Relaxed crystal structures

BaPr2NiO5 (Immm), relaxed in r2SCAN:
{"group": "Immm", "cell": {"a": 3.849, "b": 5.98, "c": 11.795}, "sites": [["Ba", "2a", 0, 0, 0], ["Pr", "4j", 0.5, 0, 0.2981], ["Ni", "2c", 0.5, 0.5, 0], ["O", "2d", 0.5, 0, 0.5], ["O", "8l", 0, 0.2415, 0.3577]]}

Ba12V4O19 (P4/m), relaxed in r2SCAN:
{"group": "P4/m", "cell": {"a": 7.266, "c": 11.888}, "sites": [["Ba", "2g", 0, 0, 0.2384], ["Ba", "2h", 0.5, 0.5, 0.2383], ["Ba", "4j", 0.1775, 0.3228, 0], ["Ba", "4k", 0.1694, 0.6847, 0.5], ["V", "4i", 0, 0.5, 0.2519], ["O", "1a", 0, 0, 0], ["O", "1b", 0, 0, 0.5], ["O", "1c", 0.5, 0.5, 0], ["O", "8l", 0.1357, 0.638, 0.1562], ["O", "8l", 0.1485, 0.3765, 0.3479]]}
